Relaxed structures from a DFT study of Ir substituting for Al at the coincidence interface of IrAl(110) with Ta-terminated WC-type TaN(0001)

They can include metastable forms and reference structures, such as a clean host or a free molecule. Learned potentials proposed many of the starting structures, and made any amorphous part.

A periodic cell (Al53Ir55N48Ta64), relaxed in r2SCAN with the first 50 atoms held:
220
Lattice="8.9807 4.2335 0 -8.9807 8.4671 0 -0.5475 1.3397 24.128" pbc="T T T"
Ir -3.8 4.729 0.184
Ir -0.781 4.679 0.174
Ir 2.305 4.663 0.249
Al 0.721 6.828 0.224
Al 3.76 6.801 0.234
Al -5.242 6.853 0.241
Al -2.272 6.851 0.223
Ir -0.743 9.007 0.238
Ir 2.211 8.989 0.209
Al -2.178 2.548 0.258
Al 0.869 2.566 0.292
Al 3.873 2.607 0.28
Ir 5.349 4.683 0.311
Ir 8.356 4.711 0.299
Ir -6.637 8.971 0.268
Ir -3.69 8.994 0.253
Al -2.155 11.092 0.263
Al 0.787 11.089 0.253
N 6.431 4.882 20.532
N 3.621 5.139 20.525
N 0.834 5.423 20.512
N -1.95 5.707 20.502
N -4.744 5.977 20.511
N 5.324 7.54 20.527
N 2.542 7.819 20.501
N -0.244 8.087 20.492
N -3.048 8.346 20.498
N -5.87 8.606 20.514
N 1.433 10.465 20.53
N -1.383 10.711 20.544
N 0.279 13.097 20.529
N 1.943 2.751 20.558
N -0.867 3.027 20.556
N -4.211 10.957 20.553
Ta -1.684 7.385 21.946
Ta 0.398 1.987 22.042
Ta 4.907 4.146 22.007
Ta 2.093 4.402 21.99
Ta -0.686 4.708 21.983
Ta -3.432 4.993 21.979
Ta 6.559 6.486 22.028
Ta 3.816 6.78 21.996
Ta 1.089 7.094 21.966
Ta -4.498 7.653 21.966
Ta -7.346 7.911 21.991
Ta 2.78 9.493 21.986
Ta -0.026 9.739 22.005
Ta -2.857 9.975 22.02
Ta -5.717 10.211 22.03
Ta -1.227 12.38 22.002
Al -2.229 4.69 2.301
Al 0.777 4.693 2.305
Al 0.778 8.936 2.35
Al 3.76 8.928 2.324
Ir -0.695 2.576 2.402
Ir 2.312 2.571 2.433
Al 3.793 4.699 2.354
Al 6.801 4.701 2.395
Ir -6.693 6.832 2.422
Ir -3.713 6.827 2.389
Ir -0.727 6.814 2.365
Ir 2.267 6.815 2.366
Ir 5.274 6.816 2.384
Al -8.166 8.937 2.411
Al -5.178 8.94 2.4
Al -2.199 8.941 2.378
Ir -0.693 11.059 2.45
Ir -3.676 11.045 2.455
Al -2.202 2.581 4.484
Al 0.798 2.579 4.504
Al 3.798 2.578 4.528
Ir -3.705 4.696 4.473
Ir -0.708 4.694 4.466
Ir 2.288 4.695 4.483
Ir 5.284 4.699 4.513
Ir 8.281 4.699 4.534
Al -5.199 6.812 4.508
Al -2.208 6.809 4.482
Al 0.786 6.809 4.466
Al 3.78 6.813 4.471
Ir -6.683 8.928 4.541
Ir -3.693 8.925 4.531
Ir -0.704 8.925 4.51
Ir 2.282 8.93 4.491
Al -2.194 11.046 4.538
Al 0.791 11.047 4.531
Ir -0.703 2.572 6.601
Ir 2.292 2.575 6.624
Al -2.197 4.69 6.584
Al 0.793 4.69 6.585
Al 3.784 4.694 6.608
Al 6.776 4.692 6.637
Ir -6.695 6.808 6.635
Ir -3.699 6.804 6.601
Ir -0.701 6.804 6.576
Ir 2.288 6.81 6.577
Ir 5.283 6.807 6.585
Al -8.189 8.924 6.649
Al -2.199 8.928 6.637
Al 0.784 8.929 6.629
Al 3.785 8.925 6.597
Ir -3.696 11.049 6.645
Ir -0.708 11.047 6.649
Al -5.183 8.924 6.66
Al -2.199 2.58 8.734
Ir -3.687 4.67 8.665
Ir -0.688 4.68 8.66
Ir 2.29 4.704 8.686
Ir 5.271 4.707 8.72
Ir 8.262 4.705 8.741
Al -2.177 6.805 8.705
Al 0.811 6.806 8.712
Al 3.795 6.812 8.717
Ir -3.688 8.909 8.745
Ir -0.7 8.912 8.718
Ir 2.301 8.908 8.7
Al 0.785 2.577 8.761
Al 3.77 2.569 8.794
Al -5.197 6.799 8.764
Ir -6.703 8.928 8.751
Al -2.224 11.016 8.84
Al 0.784 11.036 8.818
Al -2.158 4.688 10.844
Ir -3.624 6.731 10.762
Ir -0.664 6.748 10.778
Al 0.788 8.893 10.847
Al 3.849 8.929 10.845
Ir -0.737 2.63 10.881
Ir 2.216 2.634 10.907
Al 0.798 4.717 10.862
Al 3.732 4.736 10.873
Al 6.712 4.741 10.888
Ir -6.666 6.766 10.878
Ir 2.337 6.838 10.853
Ir 5.286 6.856 10.867
Al -5.177 8.903 10.871
Al -8.222 8.96 10.886
Ir -3.804 11.111 10.935
Ir -0.756 11.117 10.92
Ir -2.195 8.899 11.175
Ta 0.536 2.071 13.246
Ta -0.668 4.705 13.247
Ta -3.517 4.94 13.24
Ta 6.68 6.533 13.233
Ta 3.819 6.775 13.216
Ta 0.959 7.018 13.203
Ta -1.821 7.282 13.209
Ta -4.585 7.576 13.241
Ta 5.039 4.218 13.283
Ta 2.192 4.473 13.259
Ta -7.33 7.887 13.282
Ta 2.649 9.444 13.267
Ta -0.107 9.771 13.276
Ta -2.865 10.037 13.286
Ta -5.647 10.288 13.259
Ta -1.122 12.424 13.294
N 1.994 2.792 14.721
N -0.827 3.039 14.709
N 3.667 5.169 14.737
N 0.835 5.423 14.723
N -1.989 5.667 14.719
N -4.794 5.94 14.72
N 5.326 7.521 14.695
N 2.502 7.783 14.691
N -0.307 8.06 14.689
N -3.089 8.34 14.713
N -5.871 8.614 14.74
N 1.403 10.459 14.746
N 6.49 4.913 14.755
N -8.664 8.886 14.757
N -1.39 10.748 14.762
N -4.192 11.016 14.751
Ta 1.026 7.091 16.148
Ta -1.779 7.356 16.149
Ta 0.482 2.075 16.176
Ta 4.971 4.193 16.184
Ta 2.159 4.452 16.166
Ta -0.655 4.709 16.157
Ta -3.464 4.97 16.153
Ta 6.651 6.568 16.168
Ta 3.837 6.828 16.157
Ta -4.577 7.625 16.163
Ta -7.377 7.895 16.184
Ta 2.712 9.47 16.164
Ta -0.089 9.742 16.173
Ta -2.892 10.013 16.182
Ta -5.693 10.279 16.178
Ta -1.199 12.397 16.193
N 1.968 2.779 17.635
N -0.841 3.041 17.63
N 6.459 4.897 17.643
N 3.648 5.157 17.631
N 0.841 5.42 17.616
N -1.964 5.684 17.61
N -4.766 5.952 17.614
N 5.332 7.537 17.62
N 2.528 7.803 17.611
N -0.275 8.07 17.608
N -3.08 8.336 17.614
N -5.884 8.603 17.629
N -8.691 8.869 17.642
N 1.41 10.454 17.625
N -1.395 10.721 17.636
N -4.205 10.984 17.64
Ta 0.466 2.065 19.097
Ta 4.955 4.178 19.097
Ta 2.148 4.441 19.084
Ta -0.654 4.708 19.075
Ta -3.454 4.978 19.07
Ta 6.639 6.562 19.09
Ta 3.837 6.828 19.075
Ta 1.039 7.096 19.061
Ta -1.761 7.363 19.057
Ta -4.567 7.629 19.07
Ta -7.378 7.893 19.089
Ta 2.727 9.481 19.073
Ta -0.077 9.746 19.081
Ta -2.887 10.007 19.088
Ta -5.701 10.268 19.094
Ta -1.212 12.386 19.099

A periodic cell (Al53Ir55N48Ta64), relaxed in r2SCAN with the first 50 atoms held:
220
Lattice="8.9807 4.2335 0 -8.9807 8.4671 0 -0.5475 1.3397 24.128" pbc="T T T"
Ir -3.8 4.729 0.184
Ir -0.781 4.679 0.174
Ir 2.305 4.663 0.249
Al 0.721 6.828 0.224
Al 3.76 6.801 0.234
Al -5.242 6.853 0.241
Al -2.272 6.851 0.223
Ir -0.743 9.007 0.238
Ir 2.211 8.989 0.209
Al -2.178 2.548 0.258
Al 0.869 2.566 0.292
Al 3.873 2.607 0.28
Ir 5.349 4.683 0.311
Ir 8.356 4.711 0.299
Ir -6.637 8.971 0.268
Ir -3.69 8.994 0.253
Al -2.155 11.092 0.263
Al 0.787 11.089 0.253
N 6.431 4.882 20.532
N 3.621 5.139 20.525
N 0.834 5.423 20.512
N -1.95 5.707 20.502
N -4.744 5.977 20.511
N 5.324 7.54 20.527
N 2.542 7.819 20.501
N -0.244 8.087 20.492
N -3.048 8.346 20.498
N -5.87 8.606 20.514
N 1.433 10.465 20.53
N -1.383 10.711 20.544
N 0.279 13.097 20.529
N 1.943 2.751 20.558
N -0.867 3.027 20.556
N -4.211 10.957 20.553
Ta -1.684 7.385 21.946
Ta 0.398 1.987 22.042
Ta 4.907 4.146 22.007
Ta 2.093 4.402 21.99
Ta -0.686 4.708 21.983
Ta -3.432 4.993 21.979
Ta 6.559 6.486 22.028
Ta 3.816 6.78 21.996
Ta 1.089 7.094 21.966
Ta -4.498 7.653 21.966
Ta -7.346 7.911 21.991
Ta 2.78 9.493 21.986
Ta -0.026 9.739 22.005
Ta -2.857 9.975 22.02
Ta -5.717 10.211 22.03
Ta -1.227 12.38 22.002
Al -2.216 4.727 2.302
Al 0.788 4.73 2.308
Al 0.789 8.976 2.347
Al 3.773 8.966 2.323
Ir -0.687 2.615 2.404
Ir 2.319 2.612 2.432
Al 3.8 4.737 2.357
Al 6.807 4.741 2.397
Ir -6.682 6.873 2.417
Ir -3.7 6.865 2.388
Ir -0.716 6.852 2.365
Ir 2.279 6.852 2.366
Ir 5.284 6.853 2.385
Al -8.158 8.978 2.408
Al -5.169 8.982 2.396
Al -2.189 8.982 2.373
Ir -0.684 11.102 2.446
Ir -3.668 11.088 2.454
Al -2.181 2.648 4.493
Al 0.815 2.651 4.511
Al 3.81 2.652 4.53
Ir -3.675 4.762 4.474
Ir -0.685 4.76 4.474
Ir 2.306 4.762 4.491
Ir 5.299 4.768 4.522
Ir 8.296 4.773 4.534
Al -5.176 6.882 4.497
Al -2.182 6.877 4.477
Al 0.81 6.876 4.467
Al 3.804 6.879 4.475
Ir -6.668 9.003 4.532
Ir -3.673 8.997 4.521
Ir -0.682 8.995 4.499
Ir 2.31 8.998 4.48
Al -2.178 11.12 4.533
Al 0.812 11.12 4.518
Ir -0.674 2.667 6.622
Ir 2.31 2.67 6.635
Al -2.149 4.787 6.6
Al 0.825 4.789 6.607
Al 3.8 4.789 6.636
Al 6.797 4.788 6.645
Ir -6.662 6.913 6.607
Ir -3.66 6.907 6.587
Ir -0.665 6.909 6.574
Ir 2.328 6.907 6.575
Ir 5.319 6.901 6.601
Al -8.167 9.023 6.649
Al -5.17 9.024 6.633
Al -2.169 9.028 6.615
Al 0.833 9.028 6.597
Al 3.834 9.024 6.581
Ir -3.679 11.143 6.644
Ir -0.68 11.147 6.629
Ir 2.365 9.063 8.647
Ir -3.629 4.821 8.665
Ir -0.651 4.84 8.695
Ir 2.324 4.832 8.719
Al -5.133 6.932 8.734
Al -2.129 6.94 8.706
Al 0.866 6.934 8.702
Al 3.85 6.945 8.727
Ir -6.667 9.04 8.734
Ir -3.666 9.042 8.71
Ir -0.656 9.065 8.673
Al -2.154 2.707 8.771
Al 0.809 2.721 8.799
Al 3.79 2.694 8.81
Ir 5.301 4.814 8.751
Ir 8.288 4.805 8.75
Al -2.194 11.161 8.812
Al 0.826 11.167 8.778
Ir -6.592 6.928 10.83
Ir -3.558 6.942 10.807
Ir -0.561 7.101 10.795
Ir 2.386 7.099 10.811
Al -2.132 9.054 10.812
Al 0.94 9.119 10.789
Al 3.943 9.118 10.843
Ir -0.695 2.718 10.918
Ir 2.247 2.675 10.927
Al 6.733 4.842 10.903
Al -2.053 4.889 10.851
Al 3.713 4.884 10.898
Ir 5.334 7.025 10.884
Al -8.2 9.03 10.882
Al -5.146 9.022 10.869
Ir -0.711 11.143 10.914
Ir -3.761 11.173 10.954
Ir 0.868 4.939 11.252
Ta -3.501 4.916 13.241
Ta 6.665 6.505 13.245
Ta 3.819 6.751 13.22
Ta 0.979 6.98 13.184
Ta -1.864 7.236 13.193
Ta -4.653 7.521 13.234
Ta 2.637 9.383 13.242
Ta 0.508 2.006 13.27
Ta 5.018 4.178 13.299
Ta 2.214 4.383 13.308
Ta -0.677 4.632 13.277
Ta -7.382 7.823 13.269
Ta -0.162 9.662 13.253
Ta -2.929 9.98 13.269
Ta -5.678 10.237 13.276
Ta -1.156 12.367 13.292
N -0.84 3.001 14.733
N 0.835 5.379 14.721
N -1.992 5.647 14.726
N -4.811 5.901 14.713
N 5.319 7.491 14.702
N 2.495 7.742 14.691
N -0.319 8.009 14.681
N -3.118 8.292 14.699
N -5.904 8.569 14.739
N 1.369 10.403 14.722
N -1.414 10.692 14.734
N -4.205 10.966 14.747
N 1.976 2.743 14.757
N 6.472 4.874 14.76
N 3.662 5.134 14.763
N -8.691 8.839 14.764
Ta 1.017 7.059 16.144
Ta -1.791 7.325 16.143
Ta 0.469 2.04 16.188
Ta 4.962 4.16 16.193
Ta 2.153 4.42 16.186
Ta -0.663 4.682 16.168
Ta -3.475 4.944 16.153
Ta 6.64 6.538 16.178
Ta 3.83 6.8 16.16
Ta -4.593 7.59 16.16
Ta -7.394 7.857 16.18
Ta 2.698 9.439 16.153
Ta -0.104 9.705 16.161
Ta -2.904 9.976 16.173
Ta -5.705 10.242 16.188
Ta -1.215 12.361 16.192
N 1.96 2.754 17.644
N -0.849 3.019 17.638
N 6.452 4.874 17.646
N 3.644 5.138 17.639
N 0.834 5.402 17.622
N -1.972 5.667 17.612
N -4.776 5.93 17.61
N 5.325 7.519 17.625
N 2.521 7.783 17.61
N -0.283 8.048 17.604
N -3.088 8.313 17.61
N -5.895 8.576 17.628
N -8.701 8.843 17.642
N 1.4 10.429 17.619
N -1.404 10.695 17.63
N -4.211 10.959 17.641
Ta 0.461 2.052 19.101
Ta 4.952 4.166 19.1
Ta 2.144 4.43 19.089
Ta -0.658 4.698 19.078
Ta -3.459 4.967 19.07
Ta 6.634 6.551 19.093
Ta 3.833 6.818 19.077
Ta 1.034 7.086 19.061
Ta -1.765 7.353 19.055
Ta -4.571 7.617 19.069
Ta -7.383 7.879 19.088
Ta 2.721 9.47 19.07
Ta -0.082 9.734 19.076
Ta -2.891 9.995 19.087
Ta -5.705 10.255 19.097
Ta -1.217 12.373 19.099

A periodic cell (Al53Ir55N48Ta64), relaxed in r2SCAN with the first 50 atoms held:
220
Lattice="8.9807 4.2335 0 -8.9807 8.4671 0 -0.5475 1.3397 24.128" pbc="T T T"
Ir -3.8 4.729 0.184
Ir -0.781 4.679 0.174
Ir 2.305 4.663 0.249
Al 0.721 6.828 0.224
Al 3.76 6.801 0.234
Al -5.242 6.853 0.241
Al -2.272 6.851 0.223
Ir -0.743 9.007 0.238
Ir 2.211 8.989 0.209
Al -2.178 2.548 0.258
Al 0.869 2.566 0.292
Al 3.873 2.607 0.28
Ir 5.349 4.683 0.311
Ir 8.356 4.711 0.299
Ir -6.637 8.971 0.268
Ir -3.69 8.994 0.253
Al -2.155 11.092 0.263
Al 0.787 11.089 0.253
N 6.431 4.882 20.532
N 3.621 5.139 20.525
N 0.834 5.423 20.512
N -1.95 5.707 20.502
N -4.744 5.977 20.511
N 5.324 7.54 20.527
N 2.542 7.819 20.501
N -0.244 8.087 20.492
N -3.048 8.346 20.498
N -5.87 8.606 20.514
N 1.433 10.465 20.53
N -1.383 10.711 20.544
N 0.279 13.097 20.529
N 1.943 2.751 20.558
N -0.867 3.027 20.556
N -4.211 10.957 20.553
Ta -1.684 7.385 21.946
Ta 0.398 1.987 22.042
Ta 4.907 4.146 22.007
Ta 2.093 4.402 21.99
Ta -0.686 4.708 21.983
Ta -3.432 4.993 21.979
Ta 6.559 6.486 22.028
Ta 3.816 6.78 21.996
Ta 1.089 7.094 21.966
Ta -4.498 7.653 21.966
Ta -7.346 7.911 21.991
Ta 2.78 9.493 21.986
Ta -0.026 9.739 22.005
Ta -2.857 9.975 22.02
Ta -5.717 10.211 22.03
Ta -1.227 12.38 22.002
Al -2.246 4.679 2.3
Al 0.757 4.682 2.306
Al 3.743 8.915 2.323
Ir -0.714 2.562 2.4
Ir 2.292 2.555 2.429
Al 3.773 4.686 2.351
Al 6.783 4.686 2.392
Ir -6.71 6.815 2.424
Ir -3.731 6.811 2.393
Ir -0.748 6.8 2.37
Ir 2.244 6.801 2.368
Ir 5.255 6.803 2.38
Al -8.185 8.92 2.407
Al -5.196 8.923 2.4
Al -2.219 8.923 2.377
Al 0.756 8.92 2.35
Ir -3.697 11.029 2.45
Ir -0.712 11.043 2.448
Al -2.237 2.555 4.482
Al 0.76 2.556 4.5
Al 3.757 2.553 4.519
Ir -3.738 4.669 4.47
Ir -0.75 4.668 4.468
Ir 2.246 4.669 4.477
Ir 5.248 4.671 4.496
Ir 8.245 4.672 4.526
Al -5.226 6.784 4.526
Al -2.249 6.784 4.505
Al 0.729 6.784 4.49
Al 3.745 6.785 4.464
Ir -6.725 8.901 4.534
Ir -3.733 8.899 4.53
Ir -0.749 8.901 4.509
Ir 2.245 8.902 4.486
Al -2.234 11.018 4.532
Al 0.758 11.018 4.528
Ir -0.752 2.534 6.597
Ir 2.231 2.539 6.618
Al -2.246 4.668 6.595
Al 0.74 4.661 6.584
Al 3.735 4.654 6.594
Al 6.724 4.655 6.619
Ir -6.755 6.77 6.637
Ir -3.758 6.77 6.64
Ir -0.773 6.775 6.619
Ir 2.245 6.768 6.566
Ir 5.236 6.754 6.568
Al -8.247 8.886 6.643
Al -5.263 8.887 6.641
Al 0.729 8.886 6.606
Al 3.742 8.887 6.578
Ir -3.76 11.023 6.623
Ir -0.767 11.011 6.636
Al -2.264 8.874 6.658
Ir -3.762 4.567 8.639
Al -2.245 2.533 8.733
Ir -0.732 4.646 8.662
Ir 8.184 4.649 8.74
Ir 2.245 4.655 8.68
Ir 5.221 4.654 8.711
Al 3.746 6.739 8.702
Al 0.757 6.763 8.686
Ir -3.828 8.949 8.713
Ir -0.752 8.892 8.713
Ir 2.243 8.859 8.664
Al 0.718 2.534 8.762
Al 3.685 2.539 8.785
Al -5.25 6.755 8.802
Ir -6.804 8.872 8.757
Al -2.294 10.988 8.802
Al 0.686 10.986 8.799
Ir -2.383 6.772 9.081
Al -2.174 4.776 10.818
Ir 2.335 6.729 10.847
Al -2.323 8.724 10.844
Al 3.73 8.734 10.751
Al 0.832 8.84 10.798
Ir -0.791 2.61 10.889
Ir 2.162 2.574 10.903
Al 3.719 4.646 10.873
Al 6.657 4.646 10.885
Al 0.767 4.651 10.864
Ir -0.505 6.799 10.872
Ir 5.28 6.784 10.88
Al -8.373 8.887 10.905
Al -5.371 8.852 10.903
Ir -3.864 10.993 10.937
Ir 2.04 10.966 10.917
Ir -0.91 10.945 10.958
Ir -4.084 6.542 11.055
Ta 0.539 2.082 13.244
Ta -0.663 4.715 13.249
Ta 6.686 6.544 13.229
Ta 3.829 6.782 13.219
Ta 1.003 7.035 13.228
Ta -1.786 7.311 13.235
Ta 2.724 9.502 13.226
Ta -0.052 9.773 13.237
Ta -2.824 10.035 13.249
Ta 5.051 4.232 13.278
Ta 2.202 4.48 13.261
Ta -3.48 4.958 13.256
Ta -4.52 7.684 13.322
Ta -7.292 7.948 13.299
Ta -5.621 10.315 13.261
Ta -1.11 12.431 13.301
N 2.008 2.805 14.722
N -0.812 3.046 14.712
N 3.682 5.18 14.739
N 0.851 5.434 14.724
N -1.969 5.684 14.724
N -4.758 5.974 14.725
N 5.344 7.538 14.699
N 2.536 7.815 14.685
N -0.269 8.078 14.7
N -3.045 8.366 14.749
N 1.438 10.482 14.719
N -1.354 10.753 14.726
N -4.154 11.021 14.728
N 6.506 4.922 14.752
N -5.851 8.644 14.772
N -8.645 8.9 14.761
Ta 0.496 2.086 16.177
Ta 4.989 4.203 16.178
Ta 2.174 4.463 16.167
Ta -0.638 4.72 16.159
Ta -3.445 4.984 16.161
Ta 6.666 6.578 16.169
Ta 3.854 6.842 16.157
Ta 1.048 7.107 16.15
Ta -1.754 7.371 16.16
Ta -4.555 7.641 16.187
Ta -7.358 7.909 16.189
Ta 2.734 9.487 16.155
Ta -0.065 9.755 16.161
Ta -2.866 10.027 16.175
Ta -5.674 10.295 16.183
Ta -1.181 12.406 16.187
N 1.979 2.787 17.637
N -0.831 3.048 17.63
N 6.471 4.903 17.64
N 3.661 5.165 17.629
N 0.853 5.429 17.617
N -1.95 5.694 17.614
N -4.754 5.96 17.618
N 5.344 7.545 17.622
N 2.542 7.814 17.61
N -0.259 8.082 17.608
N -3.061 8.35 17.622
N -5.872 8.615 17.637
N -8.68 8.876 17.642
N 1.425 10.462 17.622
N -1.379 10.728 17.63
N -4.189 10.993 17.637
Ta 0.472 2.069 19.098
Ta 4.962 4.183 19.095
Ta 2.154 4.446 19.084
Ta -0.647 4.713 19.076
Ta -3.447 4.982 19.072
Ta 6.645 6.566 19.09
Ta 3.844 6.832 19.075
Ta 1.046 7.101 19.061
Ta -1.752 7.369 19.06
Ta -4.559 7.634 19.076
Ta -7.372 7.897 19.09
Ta 2.733 9.485 19.072
Ta -0.069 9.752 19.078
Ta -2.879 10.013 19.088
Ta -5.694 10.274 19.096
Ta -1.206 12.39 19.097
